Relaxed structures: Pnma GdAlO3(001) on Pnma NdGaO3(100)

1 cell of GdAlO3(001) on 1 of NdGaO3(100), with [100] along [001]; the film is strained by +4.1% and +2.7% in the plane and −1.9% along its normal. The learned potential PET-MAD placed the film on the substrate, for up to three pairs of terminations. DFT then relaxed up to 6 Å on each side of the interface, with the rest of the substrate held and the rest of the film rigid, and the same atoms of each slab alone.

The interface (14 Al, 14 Ga, 14 Gd, 14 Nd and 84 O atoms), relaxed in r2SCAN+rVV10:
140
Lattice="5.4229 0 0 0 7.7085 0 0 0 50.4" pbc="T T F"
O 1.984 3.812 6.912
O 3.697 0.007 6.992
O 0.142 1.932 7.892
Ga 0.359 3.797 7.908
O 5.233 5.607 7.864
Ga 5.248 0.01 8.012
Nd 2.819 5.686 7.954
Nd 2.759 1.866 8.057
O 1.468 7.464 8.972
O 4.043 3.631 9.408
O 1.304 4.028 9.506
O 4.267 0.162 9.669
Nd 0.033 5.751 10.567
O 2.339 1.871 10.664
Ga 2.711 0.015 10.808
Ga 2.691 3.796 10.79
O 2.999 5.784 10.765
Nd 5.378 1.989 10.873
O 1.136 7.416 11.926
O 1.176 4.145 12.047
O 3.857 0.33 12.384
O 3.857 3.524 12.384
Nd 2.655 5.781 13.3
O 0.434 1.927 13.449
Ga 0 0 13.544
Ga 0 3.854 13.544
O 4.989 5.781 13.638
Nd 2.768 1.927 13.787
O 1.566 4.184 14.703
O 1.566 7.379 14.703
O 4.277 0.33 15.135
O 4.277 3.524 15.135
Nd 0.056 5.781 16.051
O 2.278 1.927 16.2
Ga 2.712 0 16.295
Ga 2.712 3.854 16.295
O 3.145 5.781 16.389
Nd 5.367 1.927 16.539
O 1.146 4.184 17.455
O 1.146 7.379 17.455
O 3.857 0.33 17.886
O 3.857 3.524 17.886
Nd 2.655 5.781 18.802
Ga 0 0 19.046
O 0.434 1.927 18.951
Ga 0 3.854 19.046
O 4.989 5.781 19.141
Nd 2.768 1.927 19.29
O 1.566 4.184 20.206
O 1.566 7.379 20.206
O 4.274 0.34 20.615
O 4.274 3.514 20.615
Nd 0.058 5.781 21.547
O 2.314 1.927 21.756
Ga 2.726 3.885 21.79
O 3.156 5.781 21.849
Ga 2.726 7.677 21.79
Nd 5.392 1.927 22
O 1.174 4.221 22.961
O 1.174 7.342 22.961
O 3.895 0.226 23.345
O 3.895 3.628 23.346
O 0.349 1.927 24.373
Nd 2.636 5.781 24.383
Ga 0.025 3.87 24.526
Ga 0.025 7.692 24.526
Nd 2.847 1.927 24.688
O 5.137 5.781 24.81
O 1.628 0.027 25.649
O 1.628 3.827 25.65
O 4.271 0.344 26.095
O 4.272 3.51 26.095
O 2.908 5.781 26.848
Gd 0.239 1.927 27.06
Al 2.716 3.912 27.159
Gd 5.185 5.781 27.169
Al 2.716 7.651 27.158
O 2.535 1.927 27.43
O 1.127 4.184 28.213
O 1.127 7.379 28.214
O 3.839 4.137 28.652
O 3.839 7.426 28.651
O 5.318 1.927 29.288
Gd 2.434 5.781 29.599
Gd 2.993 1.927 29.748
Al 5.419 3.859 29.698
Al 5.418 7.703 29.698
O 0.103 5.781 30.082
O 1.574 0.341 30.769
O 1.574 3.513 30.769
O 4.29 0.35 31.177
O 4.29 3.504 31.177
O 2.827 5.781 31.807
Gd 0.272 1.927 32.143
Al 2.721 0 32.242
Al 2.722 3.854 32.243
Gd 5.17 5.782 32.343
O 2.617 1.927 32.678
O 1.182 4.241 33.347
O 1.183 7.321 33.348
O 3.894 4.242 33.696
O 3.895 7.32 33.694
O 5.328 1.927 34.365
Gd 2.459 5.782 34.7
Al 0.01 0 34.8
Al 0.01 3.855 34.8
Gd 2.984 1.928 34.9
O 0.115 5.781 35.235
O 1.548 0.388 35.905
O 1.549 3.467 35.904
O 4.259 0.388 36.251
O 4.261 3.466 36.254
O 2.827 5.781 36.922
Gd 0.272 1.927 37.258
Al 2.721 0 37.356
Al 2.722 3.854 37.357
Gd 5.17 5.782 37.457
O 2.617 1.927 37.792
O 1.142 4.214 38.422
O 1.149 7.32 38.4
O 3.881 4.253 38.801
O 3.851 7.337 38.912
O 5.291 1.841 39.408
Al 0.068 0.018 39.857
Al 0.03 3.817 39.875
Gd 2.459 5.744 39.936
Gd 2.973 1.95 39.96
O 0.153 5.85 40.413
O 1.623 0.377 40.907
O 1.511 3.519 40.96
O 4.262 3.313 41.142
O 4.25 0.373 41.79
O 2.91 5.62 42.207
Al 2.548 0.376 42.486
Al 3.237 3.844 42.492
Gd 0.299 2.187 42.554
Gd 5.304 6.095 42.606
O 2.567 2.203 42.927
O 4.811 4.055 43.453
O 1.125 7.698 43.453

The strained slab of Pnma GdAlO3(001) alone (14 Al, 14 Gd and 42 O atoms), relaxed in r2SCAN+rVV10:
70
Lattice="5.4229 0 0 0 7.7085 0 0 0 30.72" pbc="T T F"
O 4.207 7.602 6.575
O 0.593 3.586 6.685
O 2.811 5.45 7.217
Gd 5.187 1.624 7.514
Al 2.154 3.803 7.575
Gd 5.132 5.514 7.603
Al 2.823 7.261 7.594
O 2.86 2.172 7.846
O 1.158 7.395 8.301
O 1.26 4.291 9.018
O 4.023 4.237 9.207
O 3.831 7.381 9.152
O 5.323 1.86 9.772
Gd 2.969 1.998 10.19
Gd 2.529 5.755 10.183
Al 0.03 3.893 10.283
Al 5.395 7.704 10.277
O 0.173 5.88 10.681
O 1.602 0.365 11.243
O 1.571 3.485 11.379
O 4.285 0.362 11.726
O 4.305 3.516 11.727
O 2.84 5.781 12.37
Gd 0.285 1.928 12.705
Al 2.735 0.001 12.804
Al 2.735 3.855 12.805
Gd 5.184 5.782 12.905
O 2.63 1.928 13.24
O 1.196 4.242 13.909
O 1.197 7.321 13.91
O 3.907 4.242 14.258
O 3.909 7.321 14.256
O 5.341 1.927 14.927
Gd 2.473 5.782 15.262
Al 0.024 0 15.362
Al 0.024 3.855 15.362
Gd 2.997 1.929 15.462
O 0.128 5.781 15.797
O 1.562 0.388 16.467
O 1.562 3.467 16.466
O 4.273 0.389 16.813
O 4.275 3.467 16.816
O 2.84 5.781 17.484
Gd 0.285 1.928 17.82
Al 2.735 0.001 17.919
Al 2.735 3.855 17.919
Gd 5.184 5.782 18.019
O 2.63 1.928 18.355
O 1.156 4.215 18.984
O 1.162 7.32 18.962
O 3.894 4.254 19.363
O 3.865 7.337 19.474
O 5.304 1.841 19.97
Al 0.081 0.019 20.419
Al 0.043 3.818 20.437
Gd 2.986 1.951 20.522
Gd 2.473 5.744 20.498
O 0.166 5.851 20.975
O 1.636 0.378 21.469
O 1.525 3.519 21.523
O 4.276 3.313 21.704
O 4.263 0.374 22.352
O 2.924 5.62 22.769
Al 2.561 0.376 23.048
Gd 0.313 2.188 23.116
Al 3.251 3.845 23.054
Gd 5.318 6.096 23.168
O 2.58 2.203 23.489
O 4.824 4.055 24.015
O 1.138 7.699 24.016

The interface (14 Al, 14 Ga, 14 Gd, 14 Nd and 84 O atoms), relaxed in r2SCAN+rVV10:
140
Lattice="5.4229 0 0 0 7.7085 0 0 0 50.4" pbc="T T F"
O 3.695 0.085 7.041
O 3.692 3.769 7.042
Nd 2.808 5.783 7.829
O 0.37 1.927 7.872
O 5.293 5.778 7.997
Ga 5.269 0.076 8.089
Nd 2.745 1.929 8.138
Ga 5.268 3.779 8.088
O 1.51 4.078 9.155
O 1.508 7.485 9.152
O 4.273 0.235 9.715
O 4.271 3.616 9.714
Nd 0.085 5.78 10.553
O 2.347 1.927 10.732
Ga 2.688 0.025 10.803
Ga 2.687 3.83 10.803
O 3.027 5.781 10.798
Nd 5.381 1.927 11.041
O 1.156 4.146 12.004
O 1.156 7.415 12.004
O 3.857 0.33 12.436
O 3.857 3.524 12.436
Nd 2.655 5.781 13.352
O 0.434 1.927 13.502
Ga 0 0 13.596
Ga 0 3.854 13.596
O 4.989 5.781 13.691
Nd 2.768 1.927 13.84
O 1.566 4.184 14.756
O 1.566 7.379 14.756
O 4.277 0.33 15.188
O 4.277 3.524 15.188
Nd 0.056 5.781 16.104
Ga 2.712 0 16.347
O 2.278 1.927 16.253
Ga 2.712 3.854 16.347
O 3.145 5.781 16.442
Nd 5.367 1.927 16.591
O 1.146 4.184 17.507
O 1.146 7.379 17.507
O 3.857 0.33 17.939
O 3.857 3.524 17.939
Nd 2.655 5.781 18.855
O 0.434 1.927 19.004
Ga 0 0 19.099
Ga 0 3.854 19.099
O 4.989 5.781 19.193
Nd 2.768 1.927 19.343
O 1.566 4.184 20.259
O 1.566 7.379 20.259
O 4.288 0.288 20.68
O 4.288 3.566 20.679
O 2.336 1.927 21.7
Nd 0.084 5.781 21.693
Ga 2.718 3.857 21.822
Ga 2.717 7.706 21.822
O 3.063 5.781 22.013
Nd 5.34 1.927 22.061
O 1.17 3.901 23.018
O 1.169 7.661 23.019
O 3.875 0.357 23.398
O 3.874 3.497 23.398
O 5.178 5.782 24.209
Nd 2.526 1.928 24.538
Nd 2.815 5.782 24.456
Ga 5.389 3.908 24.59
Ga 5.389 7.656 24.591
O 0.128 1.927 24.887
O 1.553 4.197 25.715
O 1.553 7.366 25.715
O 4.212 4.125 26.14
O 4.212 7.438 26.14
O 2.759 1.928 26.849
Gd 0.204 5.782 27.1
Al 2.655 3.881 27.211
Al 2.655 7.683 27.211
Gd 5.084 1.927 27.256
O 2.538 5.782 27.617
O 1.059 0.32 28.246
O 1.059 3.535 28.245
O 3.783 0.32 28.691
O 3.783 3.535 28.691
O 5.259 5.782 29.339
Gd 2.365 1.928 29.637
Al 5.361 0.001 29.74
Al 5.361 3.854 29.74
Gd 2.942 5.781 29.842
O 0.05 1.928 30.122
O 1.514 4.192 30.819
O 1.513 7.372 30.819
O 4.234 4.199 31.228
O 4.234 7.365 31.227
O 2.767 1.928 31.855
Gd 0.212 5.781 32.191
Al 2.662 0 32.29
Al 2.662 3.855 32.29
Gd 5.111 1.927 32.39
O 2.557 5.782 32.725
O 1.124 0.388 33.395
O 1.123 3.468 33.395
O 3.835 0.389 33.742
O 3.834 3.467 33.743
O 5.268 5.782 34.412
Gd 2.4 1.927 34.748
Al 5.373 0.001 34.848
Al 5.374 3.854 34.848
Gd 2.924 5.781 34.948
O 0.055 1.928 35.282
O 1.489 4.242 35.951
O 1.489 7.321 35.953
O 4.202 4.243 36.301
O 4.2 7.321 36.299
O 2.767 1.928 36.97
Gd 0.212 5.781 37.305
Al 2.662 0 37.404
Al 2.662 3.855 37.405
Gd 5.111 1.927 37.505
O 2.557 5.782 37.84
O 1.059 0.378 38.413
O 1.059 3.477 38.412
O 3.813 0.373 38.887
O 3.813 3.482 38.888
O 5.232 5.781 39.53
Gd 2.388 1.927 39.825
Al 5.387 0.008 39.94
Al 5.388 3.846 39.94
Gd 3.016 5.78 40.066
O 0.137 1.927 40.383
O 1.595 4.151 40.818
O 1.594 7.408 40.818
O 4.277 4.157 41.512
O 4.275 7.402 41.508
O 2.926 1.927 42.21
Al 2.549 3.887 42.345
Al 2.549 7.675 42.343
Gd 0.321 5.785 42.493
Gd 5.341 1.932 42.574
O 2.59 5.78 42.664
O 1.011 0.158 43.314
O 1.012 3.697 43.317

The strained slab of Pnma GdAlO3(001) alone (14 Al, 14 Gd and 42 O atoms), relaxed in r2SCAN+rVV10:
70
Lattice="5.4229 0 0 0 7.7085 0 0 0 30.24" pbc="T T F"
O 4.288 3.996 6.596
O 4.288 7.569 6.596
O 2.705 1.928 7.29
Gd 5.01 1.929 7.441
Gd 5.39 5.783 7.363
Al 2.772 0.029 7.585
Al 2.772 3.828 7.585
O 2.421 5.782 7.703
O 1.057 0.272 8.437
O 1.057 3.585 8.437
O 3.734 0.266 9.103
O 3.734 3.591 9.103
O 5.211 5.783 9.596
Gd 2.314 1.929 9.893
Al 5.35 3.865 10.011
Al 5.349 7.7 10.011
Gd 2.908 5.782 10.109
O 0.048 1.928 10.366
O 1.491 4.194 11.077
O 1.491 7.372 11.078
O 4.233 4.214 11.53
O 4.233 7.351 11.529
O 2.752 1.929 12.129
Gd 0.198 5.782 12.464
Al 2.647 0.001 12.563
Al 2.648 3.856 12.564
Gd 5.096 1.928 12.664
O 2.543 5.783 12.999
O 1.109 0.389 13.669
O 1.108 3.469 13.668
O 3.821 0.39 14.016
O 3.82 3.468 14.017
O 5.254 5.783 14.686
Gd 2.385 1.928 15.021
Al 5.359 0.002 15.121
Al 5.359 3.855 15.121
Gd 2.91 5.782 15.221
O 0.041 1.929 15.556
O 1.475 4.243 16.225
O 1.474 7.322 16.227
O 4.187 4.244 16.575
O 4.185 7.322 16.572
O 2.752 1.929 17.243
Gd 0.198 5.782 17.579
Al 2.647 0.001 17.678
Al 2.648 3.856 17.679
Gd 5.096 1.928 17.779
O 2.543 5.783 18.114
O 1.044 0.379 18.686
O 1.044 3.478 18.686
O 3.799 0.374 19.161
O 3.799 3.483 19.162
O 5.218 5.782 19.804
Gd 2.373 1.928 20.099
Al 5.372 0.009 20.214
Al 5.373 3.847 20.214
Gd 3.001 5.781 20.339
O 0.122 1.928 20.657
O 1.58 4.152 21.091
O 1.579 7.409 21.091
O 4.262 4.158 21.786
O 4.26 7.403 21.782
O 2.911 1.928 22.484
Al 2.534 3.888 22.618
Al 2.534 7.676 22.617
Gd 5.326 1.933 22.848
Gd 0.307 5.785 22.767
O 2.575 5.781 22.938
O 0.996 0.159 23.588
O 0.997 3.698 23.59

The interface (14 Al, 14 Ga, 14 Gd, 14 Nd and 84 O atoms), relaxed in r2SCAN+rVV10:
140
Lattice="5.4229 0 0 0 7.7085 0 0 0 50.4" pbc="T T F"
O 3.695 0.085 6.942
O 3.692 3.769 6.943
Nd 2.808 5.783 7.73
O 0.37 1.927 7.773
O 5.293 5.778 7.898
Ga 5.269 0.076 7.989
Nd 2.745 1.929 8.038
Ga 5.268 3.779 7.989
O 1.51 4.078 9.056
O 1.508 7.485 9.053
O 4.273 0.235 9.615
O 4.271 3.616 9.614
Nd 0.085 5.78 10.454
O 2.347 1.927 10.633
Ga 2.688 0.025 10.703
Ga 2.687 3.83 10.704
O 3.027 5.781 10.699
Nd 5.381 1.927 10.942
O 1.156 4.146 11.905
O 1.156 7.415 11.904
O 3.857 0.33 12.337
O 3.857 3.524 12.337
Nd 2.655 5.781 13.253
O 0.434 1.927 13.402
Ga 0 0 13.497
Ga 0 3.854 13.497
O 4.989 5.781 13.591
Nd 2.768 1.927 13.741
O 1.566 4.184 14.657
O 1.566 7.379 14.657
O 4.277 0.33 15.088
O 4.277 3.524 15.088
Nd 0.056 5.781 16.004
Ga 2.712 0 16.248
O 2.278 1.927 16.154
Ga 2.712 3.854 16.248
O 3.145 5.781 16.343
Nd 5.367 1.927 16.492
O 1.146 4.184 17.408
O 1.146 7.379 17.408
O 3.857 0.33 17.84
O 3.857 3.524 17.84
Nd 2.655 5.781 18.756
O 0.434 1.927 18.905
Ga 0 0 18.999
Ga 0 3.854 18.999
O 4.989 5.781 19.094
Nd 2.768 1.927 19.243
O 1.566 4.184 20.159
O 1.566 7.379 20.159
O 4.273 0.365 20.524
O 4.273 3.489 20.524
Nd 0.093 5.781 21.561
O 3.183 5.781 21.639
Ga 2.767 3.914 21.709
Ga 2.766 7.649 21.709
O 2.361 1.927 21.769
Nd 5.404 1.927 21.882
O 1.338 4.242 23.034
O 1.337 7.32 23.033
O 4.03 0.11 23.165
O 4.031 3.744 23.165
O 0.325 1.927 24.198
Nd 2.716 1.927 24.438
Nd 2.84 5.781 24.352
Ga 0.047 3.857 24.499
Ga 0.047 7.706 24.499
O 5.292 5.781 24.847
O 4.006 0.402 25.722
O 4.006 3.452 25.722
O 1.348 0.223 25.953
O 1.348 3.631 25.953
O 2.753 5.781 26.717
Gd 5.332 1.927 26.995
Al 2.858 0.004 27.121
Al 2.858 3.85 27.121
Gd 0.405 5.781 27.176
O 2.908 1.927 27.531
O 4.426 4.189 28.186
O 4.425 7.372 28.186
O 1.695 4.186 28.575
O 1.695 7.376 28.575
O 0.231 1.927 29.253
Gd 3.125 5.781 29.56
Al 0.13 3.856 29.658
Al 0.13 7.706 29.658
Gd 2.556 1.926 29.752
O 0.025 5.781 30.053
O 3.98 0.338 30.74
O 3.981 3.515 30.74
O 1.265 0.344 31.136
O 1.265 3.509 31.135
O 2.728 5.781 31.773
Gd 5.282 1.926 32.109
Al 2.833 0 32.208
Al 2.833 3.853 32.208
Gd 0.384 5.78 32.308
O 2.938 1.927 32.644
O 4.371 4.242 33.313
O 4.372 7.321 33.313
O 1.659 4.242 33.66
O 1.661 7.321 33.661
O 0.227 1.927 34.33
Gd 3.095 5.781 34.666
Al 0.121 3.854 34.766
Al 0.121 7.707 34.766
Gd 2.571 1.926 34.866
O 0.017 5.781 35.2
O 4.006 0.387 35.869
O 4.006 3.466 35.871
O 1.293 0.387 36.219
O 1.295 3.466 36.217
O 2.728 5.781 36.888
Gd 5.282 1.926 37.223
Al 2.833 0 37.323
Al 2.833 3.853 37.322
Gd 0.384 5.78 37.423
O 2.938 1.927 37.758
O 4.406 4.243 38.365
O 4.412 7.348 38.387
O 1.674 7.309 38.767
O 1.703 4.225 38.878
O 0.264 2.013 39.374
Al 0.102 0.036 39.84
Al 0.064 3.836 39.823
Gd 2.582 1.904 39.926
Gd 3.095 5.818 39.901
O 5.402 5.712 40.379
O 4.043 0.335 40.926
O 3.932 3.477 40.872
O 1.292 0.541 41.107
O 1.305 3.481 41.756
O 2.644 5.942 42.173
Al 2.317 0.009 42.457
Gd 5.255 1.666 42.519
Al 3.007 3.478 42.452
Gd 0.25 5.467 42.572
O 2.988 1.651 42.893
O 4.43 3.864 43.419
O 0.744 7.508 43.419
